Relaxed structures: Pnma Pt3Ge2(001) on P63/mmc Li3P(10-10)

1 cell of Pt3Ge2(001) on 3 of Li3P(10-10), with [010] along [0001]; the film is strained by +3.1% and −0.5% in the plane and −1.6% along its normal. The learned potential PET-MAD placed the film on the substrate, for up to three pairs of terminations. DFT then relaxed up to 6 Å on each side of the interface, with the rest of the substrate held and the rest of the film rigid, and the same atoms of each slab alone.

The interface (32 Ge, 126 Li, 42 P and 48 Pt atoms), relaxed in r2SCAN+rVV10:
248
Lattice="0 7.5338 0 -12.6631 0 0 0 0 53.76" pbc="T T F"
Li -10.546 5.649 6.894
Li -6.325 5.649 6.894
Li -2.104 5.649 6.894
P -12.658 5.648 8.107
P -8.437 5.648 8.107
P -4.216 5.648 8.107
Li -12.661 0.558 8.163
Li -8.44 0.558 8.163
Li -4.219 0.558 8.163
Li -8.445 3.203 8.163
Li -4.224 3.203 8.163
Li -0.003 3.203 8.163
P -10.551 1.881 9.165
P -6.33 1.881 9.165
P -2.109 1.881 9.165
Li -10.555 4.408 9.298
Li -6.334 4.408 9.298
Li -2.113 4.408 9.298
Li -10.55 6.889 9.302
Li -6.329 6.889 9.302
Li -2.108 6.889 9.302
Li -8.441 1.877 10.473
Li -4.22 1.877 10.473
Li 0.001 1.877 10.473
Li -12.662 5.645 10.521
Li -8.441 5.645 10.521
Li -4.219 5.645 10.521
Li -10.555 0.635 11.707
Li -6.334 0.635 11.707
Li -2.113 0.635 11.707
Li -10.553 3.132 11.706
Li -6.332 3.132 11.706
Li -2.111 3.132 11.706
P -10.552 5.651 11.728
P -6.33 5.651 11.728
P -2.109 5.651 11.728
P -8.442 1.883 12.919
P -4.221 1.883 12.919
P 0 1.883 12.919
Li -8.442 4.399 12.919
Li -4.221 4.399 12.919
Li 0 4.399 12.919
Li -8.442 6.902 12.919
Li -4.221 6.902 12.919
Li 0 6.902 12.919
Li -10.553 1.883 14.138
Li -6.332 1.883 14.138
Li -2.11 1.883 14.138
Li -10.553 5.65 14.138
Li -6.332 5.65 14.138
Li -2.11 5.65 14.138
Li -8.442 0.632 15.356
Li -4.221 0.632 15.356
Li 0 0.632 15.356
Li -8.442 3.135 15.356
Li -4.221 3.135 15.356
Li 0 3.135 15.356
P -8.442 5.65 15.356
P -4.221 5.65 15.356
P 0 5.65 15.356
P -10.553 1.883 16.575
P -6.332 1.883 16.575
P -2.11 1.883 16.575
Li -10.553 4.399 16.575
Li -6.332 4.399 16.575
Li -2.11 4.399 16.575
Li -10.553 6.902 16.575
Li -6.332 6.902 16.575
Li -2.11 6.902 16.575
Li -8.442 1.883 17.793
Li -4.221 1.883 17.793
Li 0 1.883 17.793
Li -8.442 5.65 17.793
Li -4.221 5.65 17.793
Li 0 5.65 17.793
Li -10.553 0.632 19.012
Li -6.332 0.632 19.012
Li -2.11 0.632 19.012
Li -10.553 3.135 19.012
Li -6.332 3.135 19.012
Li -2.11 3.135 19.012
P -10.553 5.65 19.012
P -6.332 5.65 19.012
P -2.11 5.65 19.012
P -8.442 1.883 20.23
P -4.221 1.883 20.23
P 0 1.883 20.23
Li -8.442 4.399 20.23
Li -4.221 4.399 20.23
Li 0 4.399 20.23
Li -8.442 6.902 20.23
Li -4.221 6.902 20.23
Li 0 6.902 20.23
Li -10.553 1.883 21.449
Li -6.332 1.883 21.449
Li -2.11 1.883 21.449
Li -10.553 5.65 21.449
Li -6.332 5.65 21.449
Li -2.11 5.65 21.449
Li -8.442 0.632 22.667
Li -4.221 0.632 22.667
Li 0 0.632 22.667
Li -8.442 3.135 22.667
Li -4.221 3.135 22.667
Li 0 3.135 22.667
P -8.442 5.65 22.667
P -4.221 5.65 22.667
P 0 5.65 22.667
P -10.553 1.883 23.886
P -6.332 1.883 23.886
P -2.11 1.883 23.886
Li -10.553 4.399 23.886
Li -6.332 4.399 23.886
Li -2.11 4.399 23.886
Li -10.553 6.902 23.886
Li -6.332 6.902 23.886
Li -2.11 6.902 23.886
Li -8.442 1.883 25.104
Li -4.221 1.883 25.104
Li 0 1.883 25.104
Li -8.442 5.65 25.104
Li -4.221 5.65 25.104
Li 0 5.65 25.104
Li -10.553 0.632 26.323
Li -6.332 0.632 26.323
Li -2.11 0.632 26.323
Li -10.553 3.135 26.323
Li -6.332 3.135 26.323
Li -2.11 3.135 26.323
P -10.553 5.65 26.323
P -6.332 5.65 26.323
P -2.11 5.65 26.323
Li -4.258 6.914 27.414
P -8.439 1.893 27.497
P -4.214 1.881 27.529
P -0.008 1.873 27.5
Li -8.48 4.406 27.52
Li -4.177 4.368 27.491
Li -12.61 6.892 27.525
Li -0.017 4.387 27.616
Li -8.452 6.906 27.593
Li -10.559 1.893 28.669
Li -6.356 1.916 28.704
Li -2.073 1.978 28.725
Li -6.412 5.519 28.795
Li -10.553 5.613 28.798
Li -2.042 5.848 28.813
Li -4.161 0.651 29.8
Li -12.551 0.679 29.899
Li -8.557 3.089 29.892
P -4.238 5.689 29.925
Li -8.509 0.629 30.041
P -8.475 5.622 30.02
P -12.629 5.67 30.025
Li -12.591 3.135 30.144
Li -4.298 3.174 30.126
P -6.385 1.827 31.044
P -10.549 1.871 31.021
P -2.111 1.926 31.087
Li -1.947 4.465 31.197
Li -10.548 6.905 31.203
Li -6.505 6.854 31.164
Li -10.522 4.366 31.293
Li -6.811 4.207 31.407
Li -1.527 7.086 31.487
Li -4.223 1.489 32.137
Ge -4.198 5.723 32.226
Li -8.887 2.072 32.744
Li -11.865 1.519 33.018
Pt -6.327 2.268 33.445
Pt -1.974 1.368 33.469
Pt -3.805 3.662 33.592
Pt -6.227 5.211 33.66
Ge -10.573 5.689 33.743
Pt -2.167 5.934 33.681
Ge -1.266 3.661 33.891
Ge -7.101 7.491 33.92
Pt -4.605 7.438 34.017
Ge -7.559 3.633 35.135
Pt -10.161 3.63 35.176
Ge -0.864 7.474 35.187
Ge -4.227 1.957 35.299
Pt -8.547 5.921 35.304
Pt -8.554 1.327 35.36
Pt -12.541 5.179 35.362
Ge -4.19 5.35 35.41
Pt -10.955 7.477 35.44
Pt -12.584 2.28 35.458
Pt -2.205 1.301 36.939
Pt -4.67 7.458 36.886
Ge -10.506 1.931 36.995
Pt -6.29 2.277 36.953
Pt -6.257 5.111 36.95
Ge -10.495 5.414 36.969
Pt -2.219 5.976 36.973
Ge -7.264 7.443 37.031
Ge -1.245 3.664 37.094
Pt -3.829 3.621 37.233
Pt -11 7.443 38.473
Pt -8.546 1.358 38.688
Ge -4.249 1.581 38.685
Pt -12.561 2.223 38.682
Ge -7.508 3.679 38.697
Pt -12.568 5.107 38.679
Ge -4.27 5.736 38.686
Pt -8.544 6.024 38.695
Ge -0.931 7.441 38.661
Pt -10.109 3.675 38.876
Pt -3.775 3.673 40.185
Pt -2.215 1.357 40.373
Ge -10.582 1.581 40.373
Pt -6.231 2.224 40.368
Ge -1.174 3.676 40.361
Pt -6.236 5.108 40.376
Ge -10.602 5.736 40.374
Pt -2.211 6.023 40.362
Ge -7.26 7.441 40.4
Pt -4.666 7.444 40.594
Pt -10.128 3.657 41.91
Ge -7.523 3.67 42.02
Pt -12.59 5.111 42.005
Pt -8.562 6.001 42
Pt -8.531 1.344 42.079
Ge -4.205 1.928 42.097
Pt -12.617 2.233 42.082
Ge -4.191 5.429 42.102
Ge -0.985 7.442 42.073
Pt -11.032 7.445 42.212
Pt -4.658 7.432 43.63
Ge -10.576 1.912 43.733
Pt -6.233 5.068 43.732
Ge -10.572 5.422 43.692
Pt -3.796 3.681 43.842
Ge -1.249 3.687 43.813
Pt -2.236 6.038 43.796
Ge -7.193 7.426 43.756
Pt -6.232 2.243 43.899
Pt -2.212 1.343 43.95
Pt -8.619 5.988 45.14
Pt -8.603 1.401 45.24
Pt -12.505 5.095 45.231
Pt -12.51 2.184 45.332
Ge -7.678 3.737 45.28
Pt -10.943 7.392 45.348
Ge -0.763 7.37 45.303
Ge -4.251 1.66 45.377
Pt -10.176 3.717 45.544
Ge -10.514 1.688 46.935

The strained slab of Pnma Pt3Ge2(001) alone (32 Ge and 48 Pt atoms), relaxed in r2SCAN+rVV10:
80
Lattice="0 7.5338 0 -12.6631 0 0 0 0 28" pbc="T T F"
Ge -4.153 5.659 6.546
Pt -3.843 3.624 7.995
Pt -6.136 5.14 8.211
Ge -10.582 5.651 8.181
Pt -2.221 5.912 8.221
Pt -6.139 2.261 8.276
Ge -1.323 3.607 8.271
Pt -4.548 7.433 8.271
Ge -7.035 7.482 8.277
Pt -2.257 1.321 8.354
Ge -7.594 3.632 9.637
Pt -10.13 3.65 9.717
Pt -8.52 5.956 9.665
Ge -0.812 7.445 9.702
Pt -8.521 1.289 9.776
Ge -4.211 1.906 9.813
Pt -12.557 2.276 9.797
Pt -12.55 5.128 9.79
Ge -4.166 5.41 9.791
Pt -10.939 7.425 9.931
Pt -4.667 7.426 11.338
Ge -10.5 1.898 11.432
Pt -6.261 5.09 11.434
Ge -10.473 5.419 11.441
Pt -2.188 1.314 11.498
Pt -6.256 2.246 11.504
Ge -1.181 3.644 11.51
Pt -2.193 5.978 11.479
Ge -7.276 7.433 11.463
Pt -3.803 3.65 11.619
Pt -10.981 7.435 12.942
Pt -12.55 5.098 13.149
Ge -0.912 7.433 13.13
Pt -8.528 1.35 13.157
Ge -4.231 1.573 13.155
Pt -12.543 2.215 13.152
Ge -7.489 3.67 13.166
Ge -4.252 5.728 13.155
Pt -8.525 6.016 13.164
Pt -10.09 3.666 13.346
Pt -3.757 3.665 14.654
Pt -2.196 1.349 14.843
Ge -10.563 1.573 14.843
Pt -6.212 2.216 14.837
Ge -1.155 3.668 14.831
Pt -6.217 5.1 14.845
Ge -10.584 5.728 14.843
Pt -2.193 6.015 14.831
Ge -7.242 7.433 14.869
Pt -4.648 7.436 15.063
Pt -10.11 3.649 16.379
Pt -8.512 1.336 16.548
Ge -7.504 3.662 16.489
Pt -12.572 5.103 16.474
Pt -8.543 5.992 16.469
Ge -0.966 7.434 16.542
Ge -4.187 1.92 16.566
Pt -12.598 2.225 16.551
Ge -4.172 5.42 16.571
Pt -11.014 7.437 16.681
Pt -4.64 7.424 18.099
Ge -10.557 1.904 18.202
Pt -6.214 5.06 18.201
Ge -10.553 5.414 18.161
Ge -7.175 7.418 18.225
Pt -3.778 3.672 18.311
Ge -1.23 3.678 18.282
Pt -2.218 6.03 18.265
Pt -2.193 1.335 18.419
Pt -6.213 2.235 18.368
Pt -8.601 5.98 19.61
Pt -8.585 1.393 19.709
Ge -7.659 3.729 19.749
Pt -12.486 5.086 19.7
Ge -4.233 1.652 19.846
Pt -12.491 2.176 19.802
Pt -10.925 7.384 19.817
Ge -0.744 7.362 19.772
Pt -10.158 3.709 20.013
Ge -10.496 1.679 21.404

The interface (32 Ge, 126 Li, 42 P and 48 Pt atoms), relaxed in r2SCAN+rVV10:
248
Lattice="0 7.5338 0 -12.6631 0 0 0 0 53.76" pbc="T T F"
Li -10.546 5.649 6.825
Li -6.325 5.649 6.825
Li -2.104 5.649 6.825
P -12.658 5.648 8.037
P -8.437 5.648 8.037
P -4.216 5.648 8.037
Li -12.661 0.558 8.094
Li -8.44 0.558 8.094
Li -4.219 0.558 8.094
Li -8.445 3.203 8.094
Li -4.224 3.203 8.094
Li -0.003 3.203 8.094
P -10.551 1.881 9.096
P -6.33 1.881 9.096
P -2.109 1.881 9.096
Li -10.555 4.408 9.228
Li -6.334 4.408 9.228
Li -2.113 4.408 9.228
Li -10.55 6.889 9.232
Li -6.329 6.889 9.232
Li -2.108 6.889 9.232
Li -8.441 1.877 10.404
Li -4.22 1.877 10.404
Li 0.001 1.877 10.404
Li -12.662 5.645 10.452
Li -8.441 5.645 10.452
Li -4.219 5.645 10.452
Li -10.555 0.635 11.637
Li -6.334 0.635 11.637
Li -2.113 0.635 11.637
Li -10.553 3.132 11.636
Li -6.332 3.132 11.636
Li -2.111 3.132 11.636
P -10.552 5.651 11.659
P -6.33 5.651 11.659
P -2.109 5.651 11.659
P -8.442 1.883 12.85
P -4.221 1.883 12.85
P 0 1.883 12.85
Li -8.442 4.399 12.85
Li -4.221 4.399 12.85
Li 0 4.399 12.85
Li -8.442 6.902 12.85
Li -4.221 6.902 12.85
Li 0 6.902 12.85
Li -10.553 1.883 14.068
Li -6.332 1.883 14.068
Li -2.11 1.883 14.068
Li -10.553 5.65 14.068
Li -6.332 5.65 14.068
Li -2.11 5.65 14.068
Li -8.442 0.632 15.287
Li -4.221 0.632 15.287
Li 0 0.632 15.287
Li -8.442 3.135 15.287
Li -4.221 3.135 15.287
Li 0 3.135 15.287
P -8.442 5.65 15.287
P -4.221 5.65 15.287
P 0 5.65 15.287
P -10.553 1.883 16.505
P -6.332 1.883 16.505
P -2.11 1.883 16.505
Li -10.553 4.399 16.505
Li -6.332 4.399 16.505
Li -2.11 4.399 16.505
Li -10.553 6.902 16.505
Li -6.332 6.902 16.505
Li -2.11 6.902 16.505
Li -8.442 1.883 17.724
Li -4.221 1.883 17.724
Li 0 1.883 17.724
Li -8.442 5.65 17.724
Li -4.221 5.65 17.724
Li 0 5.65 17.724
Li -10.553 0.632 18.942
Li -6.332 0.632 18.942
Li -2.11 0.632 18.942
Li -10.553 3.135 18.942
Li -6.332 3.135 18.942
Li -2.11 3.135 18.942
P -10.553 5.65 18.942
P -6.332 5.65 18.942
P -2.11 5.65 18.942
P -8.442 1.883 20.161
P -4.221 1.883 20.161
P 0 1.883 20.161
Li -8.442 4.399 20.161
Li -4.221 4.399 20.161
Li 0 4.399 20.161
Li -8.442 6.902 20.161
Li -4.221 6.902 20.161
Li 0 6.902 20.161
Li -10.553 1.883 21.379
Li -6.332 1.883 21.379
Li -2.11 1.883 21.379
Li -10.553 5.65 21.379
Li -6.332 5.65 21.379
Li -2.11 5.65 21.379
Li -8.442 0.632 22.598
Li -4.221 0.632 22.598
Li 0 0.632 22.598
Li -8.442 3.135 22.598
Li -4.221 3.135 22.598
Li 0 3.135 22.598
P -8.442 5.65 22.598
P -4.221 5.65 22.598
P 0 5.65 22.598
P -10.553 1.883 23.816
P -6.332 1.883 23.816
P -2.11 1.883 23.816
Li -10.553 4.399 23.816
Li -6.332 4.399 23.816
Li -2.11 4.399 23.816
Li -10.553 6.902 23.816
Li -6.332 6.902 23.816
Li -2.11 6.902 23.816
Li -8.442 1.883 25.035
Li -4.221 1.883 25.035
Li 0 1.883 25.035
Li -8.442 5.65 25.035
Li -4.221 5.65 25.035
Li 0 5.65 25.035
Li -10.553 0.632 26.253
Li -6.332 0.632 26.253
Li -2.11 0.632 26.253
Li -10.553 3.135 26.253
Li -6.332 3.135 26.253
Li -2.11 3.135 26.253
P -10.553 5.65 26.253
P -6.332 5.65 26.253
P -2.11 5.65 26.253
Li -8.411 4.372 27.345
P -12.577 1.871 27.418
P -8.472 1.921 27.449
P -4.247 1.893 27.405
Li -4.208 4.436 27.448
Li -12.594 6.924 27.435
Li -4.275 6.879 27.436
Li -0.01 4.355 27.494
Li -8.442 6.972 27.571
Li -2.038 2.068 28.386
Li -6.408 1.788 28.63
Li -2.141 5.814 28.749
Li -10.515 1.833 28.774
Li -6.393 5.545 28.803
Li -10.382 5.438 28.882
Li -4.316 0.652 29.682
Li -4.388 3.134 29.715
Li -0.093 0.745 29.893
P -4.257 5.685 29.855
P -12.63 5.773 29.891
Li -8.246 3.129 30.068
P -8.331 5.647 30.368
Li -8.336 0.623 30.454
Li -12.522 3.308 30.472
P -2.31 1.894 30.562
P -6.264 1.855 30.993
Li -6.073 6.945 31.131
Li -2.646 4.356 31.213
Li -10.533 6.764 31.163
P -10.473 1.825 31.28
Li -5.959 4.294 31.4
Li -2.695 7.064 31.419
Li -9.893 4.218 31.859
Ge -0.287 5.849 32.201
Li -4.321 1.813 32.379
Ge -1.292 2.071 32.497
Li -8.153 6.036 33.17
Li -7.186 2.214 33.326
Pt -11.657 2.865 33.354
Ge -10.521 0.625 33.515
Ge -4.083 4.24 33.6
Pt -1.484 4.273 33.586
Pt -11.043 5.751 33.64
Pt -0.433 0.28 33.827
Pt -2.937 6.579 33.968
Pt -2.776 1.903 34.397
Pt -9.232 1.829 35.203
Ge -10.113 4.148 35.243
Ge -0.536 2.6 35.338
Pt -5.287 5.588 35.303
Pt -6.845 0.42 35.363
Pt -5.266 2.757 35.386
Ge -4.365 0.367 35.45
Pt -7.624 4.147 35.466
Ge -0.984 5.968 35.493
Pt -9.134 6.528 35.506
Pt -0.453 0.485 36.818
Ge -10.506 0.436 37
Ge -7.227 2.205 37.014
Ge -3.952 4.171 37.041
Pt -11.527 5.646 36.966
Ge -7.162 6.133 37.028
Pt -11.454 2.777 37.088
Pt -2.931 1.824 37.194
Pt -1.303 4.166 37.203
Pt -2.914 6.469 37.17
Pt -7.69 4.202 38.556
Pt -9.258 1.847 38.734
Ge -0.864 2.142 38.743
Pt -5.233 2.763 38.748
Ge -10.288 4.193 38.731
Pt -5.234 5.649 38.742
Ge -0.877 6.295 38.743
Pt -9.249 6.511 38.737
Ge -4.202 0.433 38.768
Pt -6.8 0.435 38.96
Pt -1.338 4.209 40.228
Pt -2.906 1.873 40.434
Ge -7.271 2.503 40.441
Pt -11.545 2.79 40.45
Ge -3.932 4.208 40.416
Pt -11.547 5.659 40.443
Ge -7.25 5.881 40.441
Pt -2.899 6.523 40.437
Ge -10.509 0.445 40.452
Pt -0.446 0.441 40.631
Pt -6.753 0.434 41.947
Ge -4.152 0.434 42.114
Pt -9.261 1.863 42.129
Pt -5.204 2.784 42.084
Ge -10.282 4.215 42.114
Pt -5.201 5.617 42.095
Pt -9.258 6.552 42.13
Ge -0.975 2.441 42.197
Ge -0.958 5.972 42.198
Pt -7.709 4.204 42.279
Pt -0.545 0.439 43.64
Ge -7.193 2.171 43.726
Ge -7.195 6.235 43.728
Pt -11.59 2.779 43.791
Pt -11.587 5.63 43.8
Ge -10.683 0.438 43.899
Pt -2.92 1.838 43.869
Ge -3.846 4.204 43.891
Pt -1.327 4.206 43.851
Pt -2.917 6.57 43.869
Pt -9.188 1.902 45.303
Pt -5.289 2.732 45.297
Ge -10.211 4.204 45.286
Pt -7.68 4.204 45.297
Pt -5.288 5.673 45.296
Pt -9.187 6.508 45.308
Ge -4.241 0.434 45.516
Pt -6.776 0.435 45.632
Ge -7.244 2.433 47.003
Ge -7.245 5.973 47.005

The strained slab of Pnma Pt3Ge2(001) alone (32 Ge and 48 Pt atoms), relaxed in r2SCAN+rVV10:
80
Lattice="0 7.5338 0 -12.6631 0 0 0 0 28" pbc="T T F"
Ge -0.918 2.139 6.504
Ge -0.918 6.289 6.504
Pt -1.191 4.213 7.869
Pt -2.831 1.966 8.214
Pt -2.83 6.458 8.214
Ge -10.616 0.448 8.341
Pt -0.44 0.447 8.346
Pt -11.592 2.777 8.293
Ge -3.83 4.213 8.268
Pt -11.591 5.649 8.291
Ge -4.25 0.445 9.627
Ge -10.03 4.212 9.63
Pt -6.798 0.444 9.758
Pt -9.187 1.869 9.783
Ge -0.941 2.47 9.838
Pt -5.17 2.783 9.824
Pt -5.171 5.637 9.831
Ge -0.932 5.958 9.836
Pt -9.187 6.554 9.77
Pt -7.547 4.212 9.982
Pt -0.402 0.449 11.333
Ge -7.159 2.201 11.396
Pt -11.493 2.799 11.449
Ge -7.172 6.225 11.399
Ge -10.471 0.436 11.473
Pt -2.89 1.868 11.513
Ge -3.9 4.212 11.512
Pt -11.495 5.625 11.455
Pt -2.893 6.565 11.499
Pt -1.283 4.218 11.602
Pt -7.652 4.21 12.967
Pt -9.22 1.854 13.145
Ge -10.25 4.201 13.142
Pt -9.211 6.519 13.148
Ge -4.164 0.441 13.179
Ge -0.826 2.15 13.154
Pt -5.195 2.771 13.159
Pt -5.196 5.657 13.153
Ge -0.839 6.303 13.155
Pt -6.762 0.442 13.371
Pt -1.3 4.217 14.639
Pt -2.868 1.881 14.846
Ge -3.894 4.215 14.827
Pt -2.861 6.531 14.848
Ge -10.471 0.453 14.863
Ge -7.233 2.51 14.852
Pt -11.507 2.798 14.861
Pt -11.509 5.666 14.854
Ge -7.212 5.889 14.852
Pt -0.408 0.449 15.042
Pt -6.715 0.442 16.358
Ge -4.114 0.442 16.525
Pt -9.223 1.871 16.54
Pt -5.166 2.791 16.495
Ge -10.244 4.222 16.525
Pt -5.163 5.625 16.506
Pt -9.22 6.56 16.541
Ge -0.937 2.449 16.608
Ge -0.92 5.98 16.609
Pt -7.671 4.212 16.69
Pt -0.507 0.447 18.051
Ge -7.155 2.178 18.137
Ge -7.157 6.243 18.139
Pt -11.552 2.786 18.202
Pt -11.549 5.638 18.212
Ge -10.645 0.446 18.31
Pt -2.882 1.845 18.28
Ge -3.808 4.212 18.302
Pt -1.289 4.214 18.262
Pt -2.88 6.578 18.281
Pt -9.15 1.91 19.714
Pt -5.251 2.74 19.708
Ge -10.173 4.211 19.698
Pt -7.642 4.211 19.708
Pt -5.25 5.68 19.707
Pt -9.149 6.516 19.719
Ge -4.203 0.441 19.927
Pt -6.738 0.442 20.044
Ge -7.206 2.441 21.414
Ge -7.207 5.981 21.416

The interface (32 Ge, 126 Li, 42 P and 48 Pt atoms), relaxed in r2SCAN+rVV10:
248
Lattice="0 7.5338 0 -12.6631 0 0 0 0 53.76" pbc="T T F"
Li -10.546 5.649 6.804
Li -6.325 5.649 6.804
Li -2.104 5.649 6.804
P -12.658 5.648 8.017
P -8.437 5.648 8.017
P -4.216 5.648 8.017
Li -12.661 0.558 8.073
Li -8.44 0.558 8.073
Li -4.219 0.558 8.073
Li -8.445 3.203 8.073
Li -4.224 3.203 8.073
Li -0.003 3.203 8.073
P -10.551 1.881 9.075
P -6.33 1.881 9.075
P -2.109 1.881 9.075
Li -10.555 4.408 9.208
Li -6.334 4.408 9.208
Li -2.113 4.408 9.208
Li -10.55 6.889 9.212
Li -6.329 6.889 9.212
Li -2.108 6.889 9.212
Li -8.441 1.877 10.383
Li -4.22 1.877 10.383
Li 0.001 1.877 10.383
Li -12.662 5.645 10.432
Li -8.441 5.645 10.432
Li -4.219 5.645 10.432
Li -10.555 0.635 11.617
Li -6.334 0.635 11.617
Li -2.113 0.635 11.617
Li -10.553 3.132 11.616
Li -6.332 3.132 11.616
Li -2.111 3.132 11.616
P -10.552 5.651 11.638
P -6.33 5.651 11.638
P -2.109 5.651 11.638
P -8.442 1.883 12.829
P -4.221 1.883 12.829
P 0 1.883 12.829
Li -8.442 4.399 12.829
Li -4.221 4.399 12.829
Li 0 4.399 12.829
Li -8.442 6.902 12.829
Li -4.221 6.902 12.829
Li 0 6.902 12.829
Li -10.553 1.883 14.048
Li -6.332 1.883 14.048
Li -2.11 1.883 14.048
Li -10.553 5.65 14.048
Li -6.332 5.65 14.048
Li -2.11 5.65 14.048
Li -8.442 0.632 15.266
Li -4.221 0.632 15.266
Li 0 0.632 15.266
Li -8.442 3.135 15.266
Li -4.221 3.135 15.266
Li 0 3.135 15.266
P -8.442 5.65 15.266
P -4.221 5.65 15.266
P 0 5.65 15.266
P -10.553 1.883 16.485
P -6.332 1.883 16.485
P -2.11 1.883 16.485
Li -10.553 4.399 16.485
Li -6.332 4.399 16.485
Li -2.11 4.399 16.485
Li -10.553 6.902 16.485
Li -6.332 6.902 16.485
Li -2.11 6.902 16.485
Li -8.442 1.883 17.703
Li -4.221 1.883 17.703
Li 0 1.883 17.703
Li -8.442 5.65 17.703
Li -4.221 5.65 17.703
Li 0 5.65 17.703
Li -10.553 0.632 18.922
Li -6.332 0.632 18.922
Li -2.11 0.632 18.922
Li -10.553 3.135 18.922
Li -6.332 3.135 18.922
Li -2.11 3.135 18.922
P -10.553 5.65 18.922
P -6.332 5.65 18.922
P -2.11 5.65 18.922
P -8.442 1.883 20.14
P -4.221 1.883 20.14
P 0 1.883 20.14
Li -8.442 4.399 20.14
Li -4.221 4.399 20.14
Li 0 4.399 20.14
Li -8.442 6.902 20.14
Li -4.221 6.902 20.14
Li 0 6.902 20.14
Li -10.553 1.883 21.359
Li -6.332 1.883 21.359
Li -2.11 1.883 21.359
Li -10.553 5.65 21.359
Li -6.332 5.65 21.359
Li -2.11 5.65 21.359
Li -8.442 0.632 22.577
Li -4.221 0.632 22.577
Li 0 0.632 22.577
Li -8.442 3.135 22.577
Li -4.221 3.135 22.577
Li 0 3.135 22.577
P -8.442 5.65 22.577
P -4.221 5.65 22.577
P 0 5.65 22.577
P -10.553 1.883 23.796
P -6.332 1.883 23.796
P -2.11 1.883 23.796
Li -10.553 4.399 23.796
Li -6.332 4.399 23.796
Li -2.11 4.399 23.796
Li -10.553 6.902 23.796
Li -6.332 6.902 23.796
Li -2.11 6.902 23.796
Li -8.442 1.883 25.014
Li -4.221 1.883 25.014
Li 0 1.883 25.014
Li -8.442 5.65 25.014
Li -4.221 5.65 25.014
Li 0 5.65 25.014
Li -10.553 0.632 26.233
Li -6.332 0.632 26.233
Li -2.11 0.632 26.233
Li -10.553 3.135 26.233
Li -6.332 3.135 26.233
Li -2.11 3.135 26.233
P -10.553 5.65 26.233
P -6.332 5.65 26.233
P -2.11 5.65 26.233
Li -0.086 4.384 27.281
P -8.431 1.844 27.391
P -0.004 1.862 27.363
Li -8.416 4.412 27.407
Li -8.407 6.858 27.427
P -4.142 1.924 27.473
Li -4.261 4.411 27.47
Li -0.066 6.922 27.487
Li -4.228 6.966 27.557
Li -10.583 1.089 28.482
Li -6.265 1.896 28.576
Li -6.313 5.739 28.745
Li -10.527 5.563 28.755
Li -2.249 5.642 28.814
Li -2.029 2.003 28.875
Li -11.766 3.115 29.202
Li -8.282 3.15 29.641
Li -8.239 0.653 29.737
P -8.409 5.662 29.84
P -0.06 5.251 29.913
Li -4.413 0.685 30.124
Li -4.412 3.223 30.051
P -4.329 5.757 30.107
P -10.262 1.911 30.58
P -6.429 1.991 30.937
Li -6.457 4.447 31.179
Li -1.038 7.335 31.177
Li -0.524 2.997 31.317
Li -2.48 4.729 31.325
Li -9.977 6.971 31.306
Li -6.687 7.077 31.43
P -2.671 1.938 31.539
Li -9.687 4.21 31.47
Ge -12.147 5.269 32.205
Ge -11.39 1.587 32.462
Li -8.261 1.911 32.467
Li -3.604 6.964 32.612
Li -5.164 2.157 33.099
Pt -1.251 0.959 33.469
Ge -2.304 3.258 33.619
Pt -1.46 5.617 33.618
Pt -11.375 7.018 33.663
Ge -8.672 7.029 33.658
Pt -12.354 3.369 33.819
Pt -9.865 4.715 33.969
Pt -9.961 1.819 34.377
Pt -3.64 4.74 35.217
Pt -3.555 1.878 35.295
Pt -5.147 7.103 35.278
Ge -2.604 7.094 35.274
Pt -7.507 0.964 35.432
Ge -12.258 1.181 35.354
Ge -8.405 3.363 35.442
Pt -7.527 5.676 35.399
Pt -5.933 3.3 35.523
Ge -11.909 5.313 35.476
Pt -12.356 3.278 36.82
Ge -5.509 1.314 36.998
Ge -2.351 3.353 36.984
Ge -5.485 5.313 36.967
Pt -1.298 5.634 37.037
Pt -1.351 0.991 37.119
Pt -9.925 4.822 37.12
Ge -8.877 7.116 37.054
Pt -9.897 1.929 37.17
Pt -11.509 7.13 37.199
Pt -6.023 3.335 38.525
Pt -7.591 0.998 38.731
Ge -11.957 1.628 38.738
Pt -3.567 1.916 38.747
Ge -8.617 3.333 38.713
Pt -3.57 4.784 38.74
Ge -11.936 5.007 38.737
Pt -7.585 5.648 38.734
Ge -2.531 7.104 38.749
Pt -5.132 7.1 38.928
Pt -11.462 7.099 40.237
Pt -1.259 1 40.428
Ge -5.626 1.628 40.426
Pt -9.898 1.915 40.414
Pt -9.901 4.783 40.425
Ge -5.605 5.007 40.425
Pt -1.254 5.649 40.42
Ge -8.861 7.102 40.413
Ge -2.284 3.333 40.452
Pt -12.353 3.336 40.646
Pt -5.112 7.091 41.926
Pt -7.62 0.988 42.101
Pt -3.563 1.902 42.091
Ge -8.656 3.334 42.107
Pt -3.559 4.743 42.105
Pt -7.615 5.672 42.101
Ge -2.515 7.089 42.095
Ge -11.93 1.341 42.194
Ge -11.925 5.322 42.198
Pt -6.068 3.327 42.266
Ge -5.559 1.294 43.712
Pt -12.311 3.329 43.681
Ge -5.562 5.359 43.715
Pt -1.261 0.964 43.837
Pt -9.926 1.906 43.822
Pt -9.923 4.752 43.825
Pt -1.257 5.692 43.841
Pt -11.52 7.098 43.815
Ge -2.155 3.328 43.877
Ge -8.983 7.096 43.892
Pt -7.521 1.03 45.315
Pt -3.628 1.856 45.263
Ge -8.537 3.33 45.301
Pt -6.01 3.329 45.303
Pt -3.626 4.799 45.262
Pt -7.52 5.631 45.322
Ge -2.571 7.093 45.483
Pt -5.111 7.094 45.609
Ge -5.555 1.554 46.996
Ge -5.554 5.103 46.998
